Relaxed surfaces of NbAs2 (C2/m)

Miller indices refer to the conventional cell with roughly a = 9.4 Å, b = 3.4 Å, c = 7.8 Å, beta = 119.4°. A slab's termination, or an adsorbate's site, needn't be the most stable one. Unless it was free, the lattice is the bulk crystal's, which may come from another functional.

A (20-1) slab (12 As and 6 Nb atoms), relaxed in r2SCAN:
18
Lattice="3.416 0 0 1.708 6.8766 0 0 0 26.829" pbc="T T F"
As 3.415 1.065 7.407
As 1.709 4.109 7.618
Nb 3.415 6.037 8.244
Nb 1.708 1.959 9.32
As 3.415 3.944 9.848
As 3.416 0.004 10.14
As 1.708 1.687 12.036
As 3.416 4.644 12.277
Nb 1.708 6.597 12.875
Nb 3.416 2.544 13.954
As 1.708 4.497 14.552
As 1.708 0.577 14.793
As 3.416 2.26 16.689
As 1.709 5.197 16.981
Nb 1.708 0.305 17.509
Nb 1.709 3.104 18.585
As 3.415 5.032 19.211
As 3.417 1.199 19.422

A (10-1) slab (16 As and 8 Nb atoms), relaxed in r2SCAN:
24
Lattice="3.416 0 0 0 8.7776 0 0 0 28.6311" pbc="T T F"
As 0 2.614 7.474
As 0 6.275 8.01
Nb 1.708 4.413 8.625
Nb 1.708 1.435 9.173
As 0 8.166 9.55
As 0 3.17 10.35
As 1.708 5.606 11.047
As 1.708 0.598 11.693
Nb 0 7.396 12.174
Nb 0 4.398 12.792
As 1.708 2.415 13.305
As 1.708 6.173 13.942
As 0 8.562 14.689
As 0 3.542 15.326
Nb 1.708 1.559 15.839
Nb 1.708 7.338 16.457
As 0 5.358 16.939
As 0 0.351 17.584
As 1.708 2.787 18.281
As 1.708 6.568 19.081
Nb 0 4.521 19.458
Nb 0 1.544 20.006
As 1.708 8.459 20.621
As 1.708 3.343 21.157

A (40-1) slab (20 As and 10 Nb atoms), relaxed in r2SCAN:
30
Lattice="3.416 0 0 1.708 13.984 0 0 0 26.0664" pbc="T T F"
As 3.416 3.544 7.222
As 3.416 7.236 8.366
As 3.416 13.21 8.445
Nb 3.416 1.178 8.451
Nb 1.708 5.185 8.573
As 1.708 2.79 9.583
As 1.708 10.138 9.725
Nb 1.708 7.512 10.48
As 3.416 5.399 10.643
As 1.708 13.933 10.801
Nb 3.416 11.832 10.915
As 3.416 9.262 11.597
As 1.708 2.655 12.007
Nb 1.708 0.128 12.902
As 1.708 6.462 13.03
As 1.708 11.978 13.037
Nb 3.416 4.328 13.165
As 3.416 1.801 14.06
As 3.416 9.177 14.469
Nb 3.416 6.607 15.151
As 1.708 4.506 15.265
As 3.416 13.041 15.423
Nb 1.708 10.927 15.586
As 1.708 8.301 16.342
As 3.416 1.665 16.483
Nb 1.708 13.254 17.493
Nb 1.708 3.277 17.616
As 3.416 5.23 17.621
As 3.416 11.203 17.701
As 1.708 0.912 18.844
